Relaxed structures: InAs/In0.25Al0.75As0.3125Sb0.6875 on In0.75Al0.25As(110)

Each layer is strained to the substrate's lattice, and an alloy is one quasirandom cell.

Bulk In0.25Al0.75As0.3125Sb0.6875, strained in its (110) plane (12 Al, 5 As, 4 In and 11 Sb atoms), relaxed in r2SCAN+rVV10:
32
Lattice="8.4584 0 0 0 11.962 0 0 0 8.7471" pbc="T T T"
In 8.354 0.004 1.034
Al 4.236 6.05 1.133
As 6.306 10.33 1.113
Al 4.368 11.823 1.146
Sb 2.075 4.544 1.172
Sb 6.38 4.53 1.178
Sb 2.167 10.424 1.197
Al 8.447 6.167 1.25
Sb 4.26 1.401 3.296
Al 2.135 2.972 3.291
Al 6.332 2.992 3.3
Sb 4.233 7.582 3.312
As 8.429 7.602 3.307
Al 6.434 9.071 3.305
Sb 8.441 1.48 3.388
Al 1.997 9.003 3.402
Al 8.431 6.152 5.328
As 2.077 10.522 5.35
Sb 2.085 4.569 5.385
Sb 6.37 4.552 5.37
Al 4.25 6.037 5.444
Al 4.251 11.753 5.411
As 6.376 10.423 5.454
Al 8.432 11.852 5.51
As 8.443 1.304 7.517
In 2.119 9.063 7.535
Sb 4.245 1.233 7.638
In 2.03 2.918 7.636
In 6.427 2.945 7.618
Sb 4.338 7.457 7.642
Al 6.344 9.137 7.64
Sb 8.355 7.46 7.651

A superlattice of the two layers (24 Al, 42 As, 40 In and 22 Sb atoms), relaxed in r2SCAN:
128
Lattice="8.4584 0 0 0 11.962 0 0 0 34.9367" pbc="T T T"
As 6.359 10.348 0.975
As 2.096 4.393 1.092
As 6.36 4.367 1.124
In 4.239 5.898 1.112
In 8.446 5.934 1.105
As 2.098 10.429 1.147
In 8.436 11.933 1.092
In 4.25 11.88 1.177
In 6.347 8.899 3.199
As 4.237 1.414 3.322
As 8.451 1.408 3.283
In 2.11 2.932 3.277
In 6.349 2.939 3.317
As 4.229 7.371 3.284
As 8.456 7.37 3.298
In 2.109 8.895 3.27
As 6.341 10.353 5.413
In 8.456 11.884 5.45
As 2.117 4.392 5.464
As 6.341 4.404 5.484
In 0.002 5.921 5.493
In 4.228 5.931 5.48
As 2.118 10.362 5.454
In 4.232 11.893 5.488
As 8.457 1.393 7.628
In 2.115 2.924 7.644
In 6.344 2.925 7.647
In 2.114 8.913 7.641
In 6.346 8.917 7.628
As 4.231 1.391 7.672
As 0.001 7.384 7.676
As 4.23 7.389 7.658
As 2.115 4.395 9.824
As 6.346 4.397 9.818
In 4.231 5.925 9.839
As 2.113 10.374 9.819
As 6.348 10.361 9.836
In 8.456 11.899 9.813
In 0.001 5.929 9.871
In 4.233 11.894 9.86
As 0.004 1.398 11.991
As 4.228 1.398 12.044
In 2.115 2.936 12.006
In 6.346 2.921 11.979
As 4.227 7.393 12.018
In 2.111 8.918 11.998
In 6.351 8.908 12.037
As 0.007 7.374 12.076
As 6.336 4.405 14.136
As 2.126 4.393 14.193
In 4.234 5.932 14.199
As 2.12 10.38 14.173
As 6.343 10.365 14.236
In 4.238 11.911 14.241
In 8.454 11.895 14.17
In 8.456 5.915 14.281
As 8.441 1.463 16.294
In 6.332 2.986 16.321
In 2.118 8.881 16.32
In 2.135 2.933 16.374
As 4.246 7.377 16.399
As 4.263 1.376 16.461
As 8.438 7.399 16.482
In 6.332 8.96 16.468
In 8.373 0.052 18.479
Al 4.221 6.15 18.511
Al 4.344 11.96 18.497
Sb 2.09 4.619 18.614
Sb 6.365 4.638 18.583
Al 0.003 6.241 18.647
Sb 2.189 10.469 18.589
As 6.278 10.463 18.664
Sb 4.252 1.476 20.699
Al 2.137 3.051 20.732
Al 6.329 3.07 20.694
Sb 4.233 7.66 20.719
As 8.432 7.695 20.706
Sb 8.444 1.556 20.82
Al 2.009 9.097 20.833
Al 6.423 9.162 20.791
Al 8.43 6.235 22.721
Sb 6.373 4.623 22.777
Sb 2.082 4.653 22.816
Al 4.252 6.111 22.849
As 2.075 10.606 22.786
Al 4.25 11.837 22.826
As 6.375 10.51 22.917
Al 8.431 11.94 22.952
Sb 4.242 1.322 25.046
As 8.439 1.387 24.963
In 6.424 3.031 25.042
Sb 8.35 7.532 25.049
In 2.117 9.133 24.963
In 2.025 3.001 25.064
Sb 4.339 7.528 25.054
Al 6.344 9.211 25.076
In 8.361 0.079 27.224
Al 4.235 6.118 27.29
As 6.306 10.413 27.277
Al 4.367 11.901 27.293
Sb 2.074 4.615 27.352
Sb 6.38 4.6 27.366
Al 8.447 6.235 27.388
Sb 2.172 10.494 27.377
Sb 4.263 1.475 29.442
As 8.428 7.679 29.424
Al 6.429 9.143 29.447
Al 2.137 3.039 29.471
Al 6.328 3.076 29.508
Sb 4.237 7.64 29.474
Sb 8.437 1.557 29.581
Al 2.004 9.067 29.583
Al 8.434 6.223 31.423
As 2.074 10.576 31.545
Al 4.243 11.808 31.539
Sb 2.077 4.64 31.56
Sb 6.377 4.616 31.606
Al 4.244 6.103 31.614
As 6.379 10.496 31.58
Al 8.439 11.924 31.701
Sb 4.218 1.33 33.721
Sb 8.374 7.528 33.72
Al 6.354 9.18 33.727
As 0.004 1.318 33.762
In 2.013 2.986 33.813
In 6.439 2.961 33.849
Sb 4.319 7.548 33.793
In 2.11 9.175 33.787
